Relaxed structures: P42/mnm TaO2(100) on Fm-3m Ar(111)

6 cells of TaO2(100) on 7 of Ar(111), with [01-3] along [2-31]; the film is strained by −2.0% and −2.1% in the plane and +2.6% along its normal. The learned potential PET-MAD placed the film on the substrate, for up to three pairs of terminations. DFT then relaxed up to 6 Å on each side of the interface, with the rest of the substrate held and the rest of the film rigid, and the same atoms of each slab alone.

The interface (49 Ar, 60 O and 30 Ta atoms), relaxed in r2SCAN+rVV10:
139
Lattice="-1.8302 9.5098 0 -7.3206 -6.3399 0 0 0 48" pbc="T T F"
Ar -5.524 -3.183 7.122
Ar -7.355 -0.013 7.122
Ar -3.694 -0.013 7.122
Ar -0.034 -0.013 7.122
Ar -5.524 3.157 7.122
Ar -1.864 3.157 7.122
Ar -3.694 6.327 7.122
Ar -7.363 -2.132 10.21
Ar -3.703 -2.132 10.21
Ar -5.533 1.038 10.21
Ar -1.873 1.038 10.21
Ar -7.363 4.208 10.21
Ar -3.703 4.208 10.21
Ar -1.873 7.378 10.21
Ar -7.321 -4.227 13.35
Ar -5.49 -1.057 13.35
Ar -1.83 -1.057 13.35
Ar -7.321 2.113 13.35
Ar -3.66 2.113 13.35
Ar -5.49 5.283 13.35
Ar -1.83 5.283 13.35
Ar -5.49 -3.17 16.339
Ar -7.321 0 16.339
Ar -3.66 0 16.339
Ar 0 0 16.339
Ar -5.49 3.17 16.339
Ar -1.83 3.17 16.339
Ar -3.66 6.34 16.339
Ar -7.321 -2.113 19.327
Ar -3.66 -2.113 19.327
Ar -5.49 1.057 19.327
Ar -1.83 1.057 19.327
Ar -7.321 4.227 19.327
Ar -3.66 4.227 19.327
Ar -1.83 7.396 19.327
Ar -5.513 -3.057 22.309
Ar -7.369 0.114 22.335
Ar -0.045 0.098 22.318
Ar -5.506 3.254 22.322
Ar -3.667 0.069 22.421
Ar -1.868 3.25 22.403
Ar -3.697 6.423 22.507
Ar -7.382 -1.874 25.249
Ar -7.372 4.446 25.249
Ar -5.583 1.166 25.36
Ar -1.941 7.778 25.521
Ar -3.712 4.204 25.577
Ar -3.768 -2.042 25.663
Ar -1.473 1.631 26.826
O -6.574 2.96 28.069
O -2.771 6.033 28.092
O -6.008 -4.149 28.369
O -7.945 -1.936 28.368
O -2.382 -0.937 28.402
O -4.24 1.189 28.39
Ta -7.463 -3.466 29.326
Ta -5.825 1.814 29.395
Ta -3.829 6.915 29.404
Ta -3.753 -0.254 29.476
Ta -7.505 3.808 29.574
Ta -2.095 4.961 29.593
O -3.901 -2.18 30.118
O -5.681 -0.122 30.124
O -0.298 0.978 30.131
O -2.038 2.986 30.134
O -7.622 1.848 30.201
O -4.061 5.123 30.186
O -6.586 -2.702 30.798
O -4.77 2.574 30.822
O -2.934 7.842 30.837
O -8.38 -0.579 30.948
O -2.885 0.502 30.936
O -6.568 4.724 30.932
Ta -4.795 -2.892 31.877
Ta -6.509 -0.905 31.88
Ta -1.018 0.145 31.876
Ta -8.492 1.321 31.926
Ta -2.974 2.4 31.875
Ta -4.708 4.345 31.918
O -4.706 -1.078 32.808
O -6.607 0.977 32.798
O -1.125 2.028 32.8
O -8.386 3.145 32.84
O -2.89 4.195 32.838
O -4.773 6.261 32.792
O -5.696 -3.751 33.396
O -7.489 -1.681 33.399
O -2.029 -0.588 33.4
O -3.842 1.498 33.396
O -5.705 3.636 33.425
O -2.002 6.771 33.439
Ta -7.486 -3.487 34.395
Ta -3.826 -0.317 34.395
Ta -5.656 1.797 34.395
Ta -7.486 3.91 34.395
Ta -1.996 4.967 34.395
Ta -3.826 7.08 34.395
O -7.431 -5.291 35.423
O -3.77 -2.121 35.423
O -5.6 -0.008 35.423
O -7.431 2.105 35.423
O -1.94 3.162 35.423
O -3.77 5.275 35.423
O -6.542 -2.673 35.962
O -8.372 -0.559 35.962
O -2.882 0.497 35.962
O -4.712 2.611 35.962
O -6.542 4.724 35.962
O -2.882 7.894 35.962
Ta -4.728 -2.948 36.913
Ta -6.558 -0.834 36.913
Ta -1.068 0.222 36.913
Ta -8.389 1.279 36.913
Ta -2.898 2.336 36.913
Ta -4.728 4.449 36.913
O -4.723 -1.094 37.907
O -6.553 1.019 37.907
O -1.063 2.076 37.907
O -8.383 3.132 37.907
O -2.893 4.189 37.907
O -4.723 6.302 37.907
O -5.513 -3.636 38.671
O -7.343 -1.523 38.671
O -1.853 -0.466 38.671
O -3.683 1.647 38.671
O -5.513 3.761 38.671
O -1.853 6.931 38.671
Ta -7.428 -3.444 39.326
Ta -3.768 -0.275 39.326
Ta -5.598 1.839 39.326
Ta -7.428 3.952 39.326
Ta -1.938 5.009 39.326
Ta -3.768 7.122 39.326
O -6.858 -4.799 40.588
O -3.197 -1.629 40.588
O -5.027 0.485 40.588
O -6.858 2.598 40.588
O -1.367 3.655 40.588
O -3.197 5.768 40.588

The strained slab of P42/mnm TaO2(100) alone (60 O and 30 Ta atoms), relaxed in r2SCAN+rVV10:
90
Lattice="-1.8302 9.5098 0 -7.3206 -6.3399 0 0 0 25.6" pbc="T T F"
O -6.549 3.03 6.527
O -2.728 6.122 6.527
O -7.997 -1.944 6.745
O -6.083 -4.153 6.795
O -2.367 -0.877 6.826
O -4.221 1.251 6.821
Ta -7.475 -3.398 7.786
Ta -5.798 1.868 7.835
Ta -3.813 6.973 7.83
Ta -3.724 -0.189 7.908
Ta -7.521 3.844 8.022
Ta -2.088 5.023 8.031
O -3.884 -2.115 8.548
O -5.656 -0.063 8.553
O -0.305 1.037 8.569
O -7.595 1.882 8.634
O -2.033 3.044 8.591
O -4.053 5.176 8.601
O -6.561 -2.623 9.225
O -4.759 2.634 9.262
O -2.921 7.9 9.267
O -8.358 -0.528 9.369
O -2.871 0.565 9.379
O -6.568 4.786 9.351
Ta -4.773 -2.83 10.307
Ta -6.489 -0.837 10.316
Ta -1.002 0.201 10.313
Ta -2.967 2.463 10.322
Ta -4.699 4.413 10.348
Ta -8.48 1.382 10.358
O -4.685 -1.014 11.238
O -6.589 1.041 11.229
O -1.113 2.088 11.233
O -4.755 6.327 11.221
O -8.374 3.198 11.286
O -2.884 4.264 11.272
O -5.686 -3.688 11.82
O -7.471 -1.623 11.824
O -2.015 -0.526 11.838
O -3.824 1.56 11.839
O -5.694 3.699 11.852
O -1.984 6.827 11.87
Ta -7.47 -3.425 12.83
Ta -3.81 -0.255 12.83
Ta -5.64 1.858 12.83
Ta -7.471 3.971 12.83
Ta -1.98 5.028 12.83
Ta -3.81 7.141 12.83
O -7.415 -5.23 13.858
O -3.755 -2.06 13.858
O -5.585 0.053 13.858
O -7.415 2.167 13.858
O -1.925 3.223 13.858
O -3.755 5.337 13.858
O -6.527 -2.611 14.397
O -8.357 -0.498 14.397
O -2.866 0.559 14.397
O -4.696 2.672 14.397
O -6.527 4.785 14.397
O -2.866 7.955 14.397
Ta -4.713 -2.886 15.348
Ta -6.543 -0.773 15.348
Ta -1.052 0.284 15.348
Ta -8.373 1.34 15.348
Ta -2.883 2.397 15.348
Ta -4.713 4.51 15.348
O -4.707 -1.033 16.341
O -6.538 1.08 16.341
O -1.047 2.137 16.341
O -8.368 3.194 16.341
O -2.877 4.25 16.341
O -4.707 6.364 16.341
O -5.498 -3.575 17.106
O -7.328 -1.461 17.106
O -1.837 -0.405 17.106
O -3.667 1.709 17.106
O -5.498 3.822 17.106
O -1.837 6.992 17.106
Ta -7.413 -3.383 17.761
Ta -3.752 -0.213 17.761
Ta -5.582 1.9 17.761
Ta -7.413 4.013 17.761
Ta -1.922 5.07 17.761
Ta -3.752 7.183 17.761
O -6.842 -4.737 19.023
O -3.182 -1.567 19.023
O -5.012 0.546 19.023
O -6.842 2.659 19.023
O -1.352 3.716 19.023
O -3.182 5.829 19.023
